Relaxed structures: R-3m Bi3Se4(0001) on I-42d AgGaTe2(101)

8 cells of Bi3Se4(0001) on 3 of AgGaTe2(101), with [10-10] along [11-1]; the film is strained by +1.2% and −1.6% in the plane and +0.4% along its normal. The learned potential PET-MAD placed the film on the substrate, for up to three pairs of terminations. DFT then relaxed up to 6 Å on each side of the interface, with the rest of the substrate held and the rest of the film rigid, and the same atoms of each slab alone.

The strained slab of R-3m Bi3Se4(0001) alone (24 Bi and 32 Se atoms), relaxed in r2SCAN+rVV10:
56
Lattice="-3.1598 6.8112 0 -15.799 -6.8112 0 0 0 24" pbc="T T F"
Se -14.412 -4.689 7.032
Se -10.463 -2.986 7.032
Se -6.513 -1.284 7.032
Se -14.017 -0.432 7.032
Se -2.563 0.419 7.032
Se -10.068 1.271 7.032
Se -6.118 2.974 7.032
Se -2.168 4.676 7.032
Bi -16.917 -4.369 8.399
Bi -12.967 -2.666 8.399
Bi -9.017 -0.963 8.399
Bi -16.522 -0.112 8.399
Bi -5.068 0.739 8.399
Bi -12.572 1.591 8.399
Bi -8.622 3.294 8.399
Bi -4.673 4.996 8.399
Se -15.827 -6.638 10.387
Se -11.877 -4.936 10.387
Se -7.927 -3.233 10.387
Se -15.432 -2.381 10.387
Se -3.978 -1.53 10.387
Se -11.482 -0.679 10.387
Se -7.532 1.024 10.387
Se -3.583 2.727 10.387
Bi -14.369 -4.62 11.999
Bi -10.419 -2.917 11.999
Bi -17.923 -2.065 11.999
Bi -6.469 -1.214 11.999
Bi -13.974 -0.362 11.999
Bi -2.519 0.489 11.999
Bi -10.024 1.34 11.999
Bi -6.074 3.043 11.999
Se -16.85 -4.315 13.636
Se -12.901 -2.612 13.636
Se -8.951 -0.909 13.636
Se -16.455 -0.058 13.636
Se -5.001 0.793 13.636
Se -12.506 1.645 13.636
Se -8.556 3.348 13.636
Se -4.606 5.051 13.636
Bi -15.761 -6.566 15.627
Bi -11.811 -4.863 15.627
Bi -7.862 -3.16 15.627
Bi -15.366 -2.309 15.627
Bi -3.912 -1.458 15.627
Bi -11.416 -0.606 15.627
Bi -7.467 1.096 15.627
Bi -3.517 2.799 15.627
Se -14.308 -4.571 17.027
Se -10.358 -2.868 17.027
Se -17.863 -2.017 17.027
Se -6.409 -1.165 17.027
Se -13.913 -0.314 17.027
Se -2.459 0.538 17.027
Se -9.963 1.389 17.027
Se -6.014 3.092 17.027

The interface (24 Ag, 24 Bi, 24 Ga, 32 Se and 48 Te atoms), relaxed in r2SCAN+rVV10:
152
Lattice="-3.1598 6.8112 0 -15.799 -6.8112 0 0 0 48" pbc="T T F"
Te -11.688 -2.787 7.011
Te -8.528 4.024 7.011
Te -2.209 4.024 7.011
Ag -15.964 -4.25 7.735
Ag -12.804 2.561 7.735
Ag -6.484 2.561 7.735
Ag -16.153 -1.406 8.441
Ag -9.834 -1.406 8.441
Ag -3.514 -1.406 8.441
Te -14.064 -5.615 8.923
Te -10.905 1.196 8.923
Te -4.585 1.196 8.923
Ga -12.554 -3.451 9.372
Ga -9.394 3.36 9.372
Ga -3.075 3.361 9.372
Te -14.069 -1.418 10.187
Te -7.75 -1.418 10.187
Te -4.59 5.393 10.187
Ga -15.785 -6.113 10.864
Ga -12.625 0.698 10.864
Ga -6.306 0.698 10.864
Te -11.052 -4.105 11.453
Te -7.892 2.707 11.453
Te -1.572 2.707 11.453
Ag -15.799 -1.984 12.27
Ag -9.479 -1.984 12.27
Ag -6.32 4.827 12.27
Te -17.491 0.085 12.969
Te -11.171 0.085 12.969
Te -4.852 0.085 12.969
Ag -12.639 -4.657 13.669
Ag -9.479 2.155 13.669
Ag -3.16 2.155 13.669
Te -14.219 -2.536 14.468
Te -7.9 -2.535 14.468
Te -4.74 4.276 14.468
Ga -12.639 -0.518 15.069
Ga -6.32 -0.518 15.069
Ga -3.16 6.293 15.069
Te -14.107 1.551 15.769
Te -7.788 1.551 15.769
Te -1.468 1.551 15.769
Ga -15.799 -3.191 16.468
Ga -9.479 -3.191 16.468
Ga -6.32 3.62 16.468
Te -17.379 -1.173 17.069
Te -11.059 -1.174 17.069
Te -4.74 -1.173 17.069
Ag -15.799 0.948 17.868
Ag -9.479 0.948 17.868
Ag -3.16 0.948 17.868
Te -14.331 -3.794 18.568
Te -11.171 3.017 18.568
Te -4.852 3.017 18.568
Ag -12.639 -1.725 19.268
Ag -6.32 -1.725 19.268
Ag -3.16 5.086 19.268
Te -14.219 0.396 20.066
Te -7.899 0.396 20.066
Te -1.58 0.396 20.066
Ga -15.799 -4.398 20.667
Ga -12.639 2.414 20.667
Ga -6.32 2.414 20.667
Te -17.267 -2.328 21.367
Te -10.947 -2.328 21.367
Te -7.788 4.483 21.367
Ga -15.799 -0.259 22.067
Ga -9.479 -0.259 22.067
Ga -3.16 -0.259 22.067
Te -14.219 -5.053 22.668
Te -11.059 1.758 22.668
Te -4.74 1.758 22.668
Ag -12.649 -2.915 23.501
Ag -9.477 3.892 23.516
Ag -3.173 3.903 23.508
Te -14.366 -0.844 24.168
Te -8.036 -0.838 24.175
Te -4.896 5.978 24.173
Ag -15.608 -5.782 24.957
Ag -12.453 1.023 24.951
Ag -6.138 1.052 24.962
Te -17.225 -3.565 25.557
Te -10.919 -3.582 25.558
Te -7.738 3.273 25.593
Ga -15.84 -1.401 26.281
Ga -9.508 -1.441 26.28
Ga -3.201 -1.355 26.308
Ga -13.024 -4.032 26.948
Ga -9.843 2.743 26.961
Ga -3.53 2.834 26.954
Te -11.028 0.475 27.236
Te -17.35 0.509 27.264
Te -4.715 0.569 27.281
Te -4.513 4.911 28.047
Te -14.127 -2.061 28.112
Te -7.792 -2.101 28.114
Se -10.21 -2.57 30.945
Se -17.594 -1.759 30.936
Se -2.213 0.823 30.934
Se -9.695 1.691 30.947
Se -13.999 -4.368 30.98
Se -6.105 -0.867 31.026
Se -13.653 0.047 30.981
Se -5.81 3.267 31.018
Bi -16.553 -4.007 32.3
Bi -8.671 -0.548 32.304
Bi -12.243 2.029 32.339
Bi -4.304 5.37 32.281
Bi -12.618 -2.27 32.353
Bi -16.154 0.262 32.371
Bi -4.704 1.114 32.414
Bi -8.259 3.655 32.397
Se -15.498 -6.26 34.304
Se -11.525 -4.523 34.307
Se -7.582 -2.813 34.34
Se -3.594 -1.155 34.336
Se -11.142 -0.269 34.302
Se -7.2 1.402 34.325
Se -3.198 3.148 34.312
Se -15.087 -2.009 34.352
Bi -14.019 -4.215 35.93
Bi -10.069 -2.512 35.93
Bi -17.574 -1.661 35.93
Bi -6.119 -0.809 35.93
Bi -13.624 0.042 35.93
Bi -2.17 0.894 35.93
Bi -9.674 1.745 35.93
Bi -5.724 3.448 35.93
Se -16.5 -3.91 37.567
Se -12.551 -2.207 37.567
Se -8.601 -0.505 37.567
Se -16.106 0.347 37.567
Se -4.651 1.198 37.567
Se -12.156 2.05 37.567
Se -8.206 3.752 37.567
Se -4.256 5.455 37.567
Bi -15.411 -6.161 39.559
Bi -11.462 -4.459 39.559
Bi -7.512 -2.756 39.559
Bi -15.016 -1.904 39.559
Bi -3.562 -1.053 39.559
Bi -11.067 -0.202 39.559
Bi -7.117 1.501 39.559
Bi -3.167 3.204 39.559
Se -13.959 -4.166 40.958
Se -10.009 -2.463 40.958
Se -17.513 -1.612 40.958
Se -6.059 -0.76 40.958
Se -13.563 0.091 40.958
Se -2.109 0.942 40.958
Se -9.614 1.794 40.958
Se -5.664 3.497 40.958
